Relaxed surfaces of IrSn2Li5 (P-4m2)

Miller indices refer to the conventional cell with roughly a = 4.4 Å, c = 6.5 Å. A slab's termination, or an adsorbate's site, needn't be the most stable one. Unless it was free, the lattice is the bulk crystal's, which may come from another functional.

A (001) slab with Li8Sn2 beyond the crystal's formula (IrLi13Sn4), relaxed in r2SCAN:
18
Lattice="4.531 0 0 0 4.531 0 0 0 27.0778" pbc="T T F"
Li 0 0 7.124
Li 2.266 2.266 7.114
Sn 0 2.266 8.608
Li 2.266 0 8.876
Li 2.266 2.266 10.278
Li 0 0 10.437
Li 0 2.266 12.038
Sn 2.266 0 12.071
Ir 0 0 13.539
Li 2.266 2.266 13.539
Li 2.266 0 15.04
Sn 0 2.266 15.007
Li 0 0 16.641
Li 2.266 2.266 16.8
Li 0 2.266 18.202
Sn 2.266 0 18.47
Li 0 0 19.954
Li 2.266 2.266 19.964

A (001) slab with IrLi3Sn2 beyond the crystal's formula (Ir2Li8Sn4), relaxed in r2SCAN:
14
Lattice="4.531 0 0 0 4.531 0 0 0 23.6805" pbc="T T F"
Li 0 2.266 7.019
Sn 2.266 0 7.278
Ir 0 0 8.646
Li 2.266 2.266 8.689
Sn 0 2.266 10.129
Li 2.266 0 10.209
Li 0 0 11.84
Li 2.266 2.266 11.84
Li 0 2.266 13.471
Sn 2.266 0 13.551
Ir 0 0 15.035
Li 2.266 2.266 14.992
Sn 0 2.266 16.402
Li 2.266 0 16.662

A (001) slab with Sn2 beyond the crystal's formula (Ir4Li20Sn10), relaxed in r2SCAN:
34
Lattice="6.4078 0 0 0 6.4078 0 0 0 27.0778" pbc="T T F"
Sn 3.204 0 6.966
Li 0 0 7.076
Li 3.204 3.204 7.076
Li 1.634 1.57 8.86
Sn 4.79 1.586 8.914
Sn 1.618 4.822 8.914
Li 4.774 4.838 8.86
Li 0 3.204 10.302
Ir 0 0 10.395
Li 3.204 0 10.383
Ir 3.204 3.204 10.395
Sn 1.583 1.621 11.826
Sn 4.825 4.786 11.826
Li 4.818 1.614 11.873
Li 1.59 4.793 11.873
Li 0 0 13.539
Li 3.204 0 13.539
Li 0 3.204 13.539
Li 3.204 3.204 13.539
Li 1.59 1.614 15.205
Li 4.818 4.793 15.205
Sn 4.825 1.621 15.252
Sn 1.583 4.786 15.252
Ir 0 0 16.683
Li 3.204 0 16.695
Ir 3.204 3.204 16.683
Li 0 3.204 16.776
Sn 1.618 1.586 18.164
Li 4.774 1.57 18.217
Li 1.634 4.838 18.217
Sn 4.79 4.822 18.164
Li 0 0 20.002
Li 3.204 3.204 20.002
Sn 3.204 0 20.112

A (001) slab with Li2Sn2 beyond the crystal's formula (Ir4Li22Sn10), relaxed in r2SCAN:
36
Lattice="6.4078 0 0 0 6.4078 0 0 0 27.0778" pbc="T T F"
Sn 3.204 0 6.913
Li 0 3.204 7.009
Li 0 0 7.177
Li 3.204 3.204 7.177
Li 1.655 1.548 8.887
Sn 4.819 1.615 8.871
Sn 1.589 4.792 8.871
Li 4.752 4.859 8.887
Li 3.204 0 10.318
Li 0 3.204 10.333
Ir 0 0 10.373
Ir 3.204 3.204 10.373
Sn 1.601 1.602 11.817
Li 4.799 1.595 11.848
Li 1.608 4.812 11.848
Sn 4.806 4.805 11.817
Li 0 0 13.539
Li 3.204 0 13.539
Li 0 3.204 13.539
Li 3.204 3.204 13.539
Li 1.608 1.595 15.23
Li 4.799 4.812 15.23
Sn 4.806 1.602 15.261
Sn 1.601 4.805 15.261
Ir 0 0 16.705
Li 0 3.204 16.744
Ir 3.204 3.204 16.705
Li 3.204 0 16.76
Li 4.752 1.548 18.191
Sn 1.589 1.615 18.207
Sn 4.819 4.792 18.207
Li 1.655 4.859 18.191
Li 0 0 19.901
Li 3.204 3.204 19.901
Li 0 3.204 20.069
Sn 3.204 0 20.165

A (001) slab with Ir2Li4Sn4 beyond the crystal's formula (Ir4Li14Sn8), relaxed in r2SCAN:
26
Lattice="6.4078 0 0 0 6.4078 0 0 0 23.6805" pbc="T T F"
Li 1.667 1.537 7.151
Li 4.741 4.871 7.151
Sn 4.538 1.334 7.522
Sn 1.87 5.074 7.522
Ir 0 0 8.749
Li 0 3.204 8.69
Ir 3.204 3.204 8.749
Sn 1.744 1.46 10.109
Sn 4.664 4.948 10.109
Li 4.712 1.508 10.304
Li 1.696 4.9 10.304
Li 0 3.204 11.613
Li 0 0 11.84
Li 3.204 3.204 11.84
Li 3.204 0 12.068
Li 1.508 1.696 13.376
Li 4.9 4.712 13.376
Sn 4.948 1.744 13.571
Sn 1.46 4.664 13.571
Ir 0 0 14.932
Ir 3.204 3.204 14.932
Li 3.204 0 14.99
Sn 1.334 1.87 16.159
Sn 5.074 4.538 16.159
Li 4.871 1.667 16.529
Li 1.537 4.741 16.529

A (001) slab with Li2 beyond the crystal's formula (Ir2Li12Sn4), relaxed in r2SCAN:
18
Lattice="4.531 0 0 0 4.531 0 0 0 27.0778" pbc="T T F"
Li 2.266 2.266 6.897
Li 0 0 7.263
Sn 2.266 0 8.808
Li 0 2.266 8.915
Ir 0 0 10.322
Li 2.266 2.266 10.325
Li 2.266 0 11.79
Sn 0 2.266 11.807
Li 0 0 13.539
Li 2.266 2.266 13.539
Sn 2.266 0 15.271
Li 0 2.266 15.288
Ir 0 0 16.755
Li 2.266 2.266 16.753
Li 2.266 0 18.163
Sn 0 2.266 18.27
Li 0 0 19.815
Li 2.266 2.266 20.181

A (001) slab with Li6Sn4 beyond the crystal's formula (IrLi11Sn6), relaxed in r2SCAN:
18
Lattice="4.531 0 0 0 4.531 0 0 0 27.0778" pbc="T T F"
Sn 0 0 6.693
Li 2.266 2.266 6.671
Li 2.266 0 8.557
Sn 0 2.266 8.637
Li 2.266 2.266 10.299
Li 0 0 10.422
Li 0 2.266 12.041
Sn 2.266 0 12.075
Ir 0 0 13.539
Li 2.266 2.266 13.539
Li 2.266 0 15.036
Sn 0 2.266 15.003
Li 0 0 16.656
Li 2.266 2.266 16.779
Sn 2.266 0 18.441
Li 0 2.266 18.521
Sn 0 0 20.385
Li 2.266 2.266 20.407
